Relaxed structures from a DFT study of the Σ3 (110)/(114)[1-10] asymmetric tilt grain boundary in diamond-cubic C

They can include metastable forms and reference structures, such as a clean host or a free molecule. Learned potentials proposed many of the starting structures, and made any amorphous part.

One form of the boundary (C214), relaxed in r2SCAN:
214
Lattice="5.0347 0 0 2.5173 10.6801 0 -2.5163 3.606 22.8096" pbc="T T T"
C 0.624 1.348 0.03
C 3.152 1.33 0.045
C 1.891 2.221 0.03
C 3.133 4.91 0.013
C 5.677 4.895 0.006
C 4.402 2.247 0.063
C 3.15 7.486 1.148
C 1.874 6.671 1.23
C 4.42 6.661 1.228
C 5.661 7.59 1.238
C 4.379 10.24 1.248
C 3.148 0.427 1.304
C 0.628 0.472 1.27
C 1.894 3.129 1.295
C 4.399 3.134 1.313
C 3.143 4.031 1.289
C 5.668 4.02 1.294
C 6.949 10.234 1.253
C 3.149 8.306 2.32
C 2.021 9.304 2.445
C 4.274 9.306 2.442
C 3.145 4.937 2.548
C 1.88 5.827 2.539
C 4.414 5.823 2.538
C 5.663 8.526 2.52
C 3.147 1.316 2.595
C 0.629 1.385 2.563
C 1.89 2.251 2.564
C 4.404 2.255 2.573
C 5.666 4.933 2.553
C 3.147 9.846 3.496
C 3.148 7.599 3.703
C 1.887 3.166 3.831
C 4.407 3.166 3.835
C 0.63 4.076 3.832
C 3.146 4.052 3.81
C 1.889 6.759 3.809
C 4.406 6.757 3.809
C 5.664 7.685 3.783
C 3.147 11.244 3.875
C 5.664 11.202 3.942
C 3.148 8.859 4.624
C 1.896 0.798 4.72
C 4.398 0.798 4.721
C 5.664 8.835 4.777
C 1.89 2.287 5.128
C 4.404 2.287 5.13
C 3.147 4.94 5.051
C 0.63 5.01 5.124
C 1.921 5.891 5.091
C 4.374 5.89 5.091
C 1.896 9.087 5.507
C 4.398 9.087 5.507
C 0.63 2.58 5.964
C 3.147 2.569 5.961
C 1.899 10.575 5.966
C 4.396 10.575 5.966
C 3.147 4.043 6.363
C 0.63 4.071 6.38
C 2.295 6.676 6.399
C 3.999 6.676 6.399
C 1.93 8.156 6.753
C 4.364 8.155 6.753
C 3.147 10.868 6.803
C 5.665 10.857 6.792
C 0.63 1.675 7.218
C 3.147 1.666 7.215
C 1.898 4.337 7.216
C 4.396 4.336 7.216
C 1.935 5.807 7.634
C 4.359 5.807 7.634
C 5.665 8.428 7.579
C 3.147 8.503 7.633
C 5.665 9.945 8.028
C -0.631 1.96 8.054
C 1.89 1.96 8.053
C 3.147 9.971 8.055
C 0.63 6.12 8.426
C 1.892 3.441 8.472
C 4.403 3.441 8.472
C 3.147 6.088 8.525
C 0.63 7.583 8.865
C 3.147 7.59 8.896
C 1.884 10.253 8.884
C 4.41 10.254 8.881
C 0.63 3.736 9.305
C 3.147 3.734 9.317
C 1.885 11.741 9.306
C 4.41 11.742 9.305
C 0.63 5.219 9.713
C 1.885 7.886 9.722
C 4.409 7.886 9.72
C 3.147 5.211 9.755
C 1.885 9.367 10.144
C 4.409 9.369 10.139
C 3.148 12.036 10.144
C 5.664 12.038 10.147
C 0.63 2.842 10.565
C 3.147 2.841 10.569
C 1.883 5.512 10.572
C 4.411 5.511 10.57
C 1.885 6.995 10.987
C 4.409 6.994 10.983
C 3.152 9.664 10.979
C 5.66 9.665 10.982
C -0.628 3.138 11.406
C 1.887 3.139 11.407
C 3.148 11.148 11.402
C 5.663 11.148 11.404
C -0.624 4.621 11.827
C 1.884 4.622 11.83
C 0.627 7.292 11.826
C 3.15 7.292 11.823
C 0.625 8.775 12.239
C 3.152 8.774 12.237
C 1.889 11.445 12.24
C 4.406 11.444 12.245
C -0.628 2.248 12.662
C 1.888 2.25 12.666
C 0.627 4.918 12.67
C 3.15 4.919 12.665
C 0.627 6.4 13.09
C 3.15 6.401 13.088
C 1.889 9.075 13.054
C 4.406 9.067 13.096
C 0.626 2.545 13.504
C 3.151 2.545 13.503
C 4.406 10.55 13.504
C 1.889 10.552 13.493
C 0.625 4.032 13.928
C 3.152 4.033 13.926
C 1.889 6.696 13.913
C 4.406 6.703 13.945
C 1.889 8.198 14.285
C 0.633 10.845 14.338
C 3.144 10.845 14.338
C 4.406 8.166 14.384
C -0.629 4.341 14.781
C 1.889 4.315 14.754
C 3.145 12.326 14.756
C 5.666 12.326 14.756
C 1.889 5.783 15.176
C -0.629 5.858 15.231
C 0.676 8.479 15.175
C 3.101 8.479 15.175
C 0.639 9.95 15.594
C 3.138 9.95 15.594
C 1.889 12.621 15.594
C 4.406 12.611 15.592
C -0.629 3.429 16.018
C 1.889 3.418 16.006
C 0.671 6.131 16.056
C 3.106 6.131 16.057
C 1.036 7.61 16.411
C 2.741 7.61 16.41
C 1.889 10.243 16.447
C 4.406 10.215 16.43
C 0.64 3.711 16.843
C 3.137 3.711 16.844
C 1.889 11.717 16.848
C 4.406 11.707 16.846
C 0.637 5.2 17.302
C 3.139 5.2 17.303
C 0.662 8.396 17.718
C 3.115 8.396 17.718
C 4.406 9.276 17.685
C 0.632 11.999 17.68
C 3.145 12 17.681
C 1.889 9.346 17.758
C -0.629 5.452 18.032
C 0.637 13.488 18.089
C 3.14 13.489 18.089
C 1.888 5.427 18.186
C 1.889 3.042 18.935
C -0.629 3.084 18.868
C -0.628 6.601 19.027
C 0.63 7.529 19
C 3.147 7.527 19
C 1.889 10.235 18.999
C 4.405 10.21 18.977
C 0.629 11.12 18.975
C 3.149 11.12 18.979
C 1.888 6.687 19.107
C 1.888 4.44 19.314
C 0.631 12.031 20.237
C 3.146 12.035 20.246
C 4.407 12.901 20.246
C 1.888 12.97 20.215
C -0.627 5.76 20.289
C 0.622 8.463 20.272
C 3.156 8.459 20.27
C 1.89 9.349 20.261
C -0.63 9.353 20.257
C 0.762 4.98 20.368
C 3.015 4.982 20.365
C 1.887 5.98 20.49
C -0.632 10.266 21.515
C 1.892 10.256 21.521
C 0.636 11.152 21.496
C 3.141 11.157 21.514
C 4.408 13.814 21.54
C 1.887 13.859 21.506
C 0.656 4.046 21.562
C -1.913 4.052 21.556
C -0.626 6.696 21.572
C 0.616 7.625 21.581
C 3.162 7.616 21.58
C 1.886 6.8 21.661
C 0.634 12.039 22.746
C -0.642 9.391 22.804
C 1.902 9.376 22.797
C 3.144 12.065 22.78
C 4.412 12.938 22.78
C 1.884 12.957 22.765

One form of the boundary (C214), relaxed in r2SCAN:
214
Lattice="5.0347 0 0 0 10.6801 0 2.5178 3.4929 22.6768" pbc="T T T"
C 3.148 0.44 -0.001
C 0.628 4.005 0.005
C 1.887 6.67 0.021
C 0.628 7.565 0.004
C 3.148 7.567 0.006
C 1.886 10.24 0.001
C 4.407 10.24 0.003
C 0.629 1.329 1.246
C 3.147 1.328 1.249
C 1.886 2.206 1.24
C 4.408 2.206 1.241
C 3.147 4.888 1.24
C 0.629 4.902 1.323
C 1.891 5.789 1.287
C 4.402 5.786 1.272
C 0.628 8.463 1.26
C 3.148 8.48 1.256
C 1.885 9.356 1.255
C 4.408 9.357 1.256
C 3.147 3.948 2.448
C 3.147 0.448 2.509
C 0.629 0.455 2.511
C 1.879 3.084 2.505
C 4.414 3.083 2.506
C 0.629 3.91 2.512
C 1.913 6.718 2.529
C 4.38 6.719 2.522
C 0.629 7.588 2.522
C 3.147 7.624 2.507
C 1.884 10.252 2.512
C 4.41 10.252 2.512
C 3.147 4.758 3.646
C 0.63 1.34 3.779
C 3.147 1.323 3.772
C 1.897 2.206 3.77
C 4.396 2.206 3.771
C 2.018 5.912 3.82
C 4.276 5.912 3.816
C 0.629 8.488 3.774
C 3.147 8.531 3.786
C 1.88 9.387 3.775
C 4.413 9.388 3.775
C 0.63 6.083 4.586
C 3.147 6.353 4.727
C 3.147 4.015 4.948
C 1.896 3.116 5.025
C 4.398 3.116 5.025
C 0.63 3.88 5.028
C 0.629 7.593 5.042
C 1.879 10.262 5.049
C 4.415 10.262 5.049
C 3.147 11.126 5.034
C 3.147 7.723 5.112
C 0.63 11.166 5.056
C 5.664 5.181 5.798
C 3.147 5.284 5.844
C 1.872 7.909 5.915
C 4.422 7.909 5.915
C 3.147 1.314 6.276
C 5.664 1.397 6.346
C 1.929 2.257 6.316
C 4.365 2.257 6.317
C 1.871 9.368 6.336
C 4.423 9.368 6.336
C 1.889 5.46 6.677
C 4.405 5.459 6.677
C 1.88 6.959 7.137
C 4.414 6.959 7.137
C 3.147 9.634 7.164
C 5.664 9.663 7.177
C 2.296 3.058 7.597
C 3.998 3.057 7.599
C 3.147 11.1 7.576
C 5.664 11.138 7.597
C 1.922 4.543 7.922
C 4.372 4.542 7.923
C 3.147 7.244 7.977
C 5.664 7.246 7.979
C 3.147 8.727 8.409
C 5.664 8.736 8.414
C 1.898 11.4 8.425
C 4.395 11.4 8.427
C 1.935 2.193 8.832
C 4.357 2.191 8.837
C 5.665 4.814 8.759
C 3.147 4.891 8.806
C 5.664 6.331 9.214
C 3.147 6.354 9.235
C 1.889 9.019 9.251
C 4.405 9.02 9.253
C 5.668 2.506 9.619
C 3.142 2.474 9.719
C 1.891 10.499 9.675
C 4.403 10.5 9.678
C 5.665 3.971 10.048
C 3.146 3.98 10.076
C 1.884 6.637 10.069
C 4.409 6.639 10.07
C 1.885 8.121 10.502
C 4.409 8.123 10.504
C 3.144 10.792 10.519
C 5.667 10.796 10.509
C 1.885 4.272 10.904
C 4.408 4.276 10.902
C 3.141 12.274 10.944
C 5.669 12.282 10.902
C 1.886 5.752 11.331
C 4.408 5.757 11.331
C 3.144 8.416 11.346
C 5.667 8.421 11.346
C 4.411 1.899 11.732
C 1.884 1.891 11.775
C 3.144 9.897 11.775
C 5.667 9.901 11.773
C 1.885 3.377 12.168
C 4.409 3.381 12.157
C 3.144 6.05 12.173
C 5.667 6.052 12.174
C 3.143 7.534 12.607
C 5.668 7.536 12.607
C 1.888 10.202 12.629
C 4.407 10.193 12.6
C 3.15 3.673 12.999
C 5.661 3.674 13.002
C 4.411 11.699 12.958
C 1.885 11.667 13.058
C 3.148 5.153 13.424
C 5.664 5.154 13.426
C 4.406 7.819 13.442
C 1.888 7.842 13.463
C 3.195 11.982 13.84
C 5.617 11.98 13.845
C 4.406 9.283 13.871
C 1.888 9.359 13.918
C 3.157 2.773 14.25
C 5.654 2.773 14.252
C 1.888 5.437 14.262
C 4.405 5.446 14.268
C 1.888 6.927 14.698
C 4.405 6.93 14.7
C 3.18 9.631 14.753
C 5.63 9.63 14.755
C 1.888 3.035 15.08
C 4.406 3.073 15.101
C 3.554 11.116 15.077
C 5.257 11.115 15.08
C 1.888 4.51 15.5
C 4.405 4.539 15.512
C 3.139 7.214 15.54
C 5.672 7.214 15.54
C 3.148 8.714 15.999
C 5.663 8.713 16
C 3.13 4.805 16.341
C 5.682 4.805 16.341
C 1.888 12.776 16.331
C 3.188 11.916 16.36
C 5.623 11.916 16.361
C 4.405 12.859 16.4
C 3.131 6.264 16.761
C 5.68 6.264 16.762
C 4.405 8.889 16.832
C 1.888 8.992 16.879
C 4.406 3.047 17.643
C 6.923 3.007 17.621
C 3.137 3.911 17.628
C 5.674 3.911 17.628
C 4.405 6.45 17.564
C 6.923 6.58 17.635
C 6.923 10.293 17.649
C 4.405 10.158 17.728
C 3.155 11.057 17.651
C 5.656 11.057 17.652
C 4.405 7.82 17.95
C 6.923 8.09 18.09
C 3.139 4.785 18.902
C 5.672 4.786 18.902
C 4.405 5.642 18.891
C 6.923 5.685 18.903
C 3.277 8.261 18.86
C 5.534 8.261 18.857
C 3.156 11.967 18.906
C 5.655 11.967 18.906
C 4.406 12.85 18.905
C 6.923 12.833 18.897
C 4.406 9.415 19.031
C 5.639 7.455 20.148
C 3.143 3.921 20.164
C 5.669 3.921 20.165
C 4.405 6.549 20.17
C 6.923 6.585 20.155
C 3.172 7.454 20.154
C 4.405 10.225 20.229
C 6.924 10.263 20.164
C 3.138 11.09 20.171
C 5.674 11.089 20.171
C 4.406 13.725 20.168
C 6.923 13.718 20.165
C 3.144 4.816 21.421
C 5.667 4.817 21.422
C 4.405 5.693 21.421
C 6.924 5.71 21.417
C 3.15 8.387 21.405
C 5.661 8.384 21.39
C 4.406 9.285 21.436
C 6.923 9.271 21.354
C 3.145 11.967 21.436
C 5.667 11.967 21.436
C 4.406 12.845 21.428
C 6.923 12.844 21.431
C 3.145 3.933 22.674
C 4.405 6.606 22.671
C 6.924 6.608 22.673
C 5.666 7.503 22.656
C 6.925 10.168 22.671

The cleaved cell (C24), relaxed in r2SCAN:
24
Lattice="2.5173 0 0 0 3.56 0 0 0 28.104" pbc="T T F"
C 1.256 0.096 7.257
C 2.514 0.804 7.257
C 2.514 1.811 8.364
C 1.256 2.649 8.364
C 1.256 0.007 9.648
C 2.514 0.893 9.648
C 2.514 1.786 10.904
C 1.256 2.674 10.904
C 1.256 0.005 12.164
C 2.514 0.895 12.164
C 2.514 1.785 13.422
C 1.256 2.675 13.422
C 1.256 0.005 14.681
C 2.514 0.895 14.681
C 2.514 1.785 15.94
C 1.256 2.675 15.94
C 1.256 0.006 17.2
C 2.514 0.894 17.2
C 2.514 1.787 18.456
C 1.256 2.673 18.456
C 1.256 0.031 19.74
C 2.514 0.869 19.74
C 2.514 1.876 20.847
C 1.256 2.584 20.847
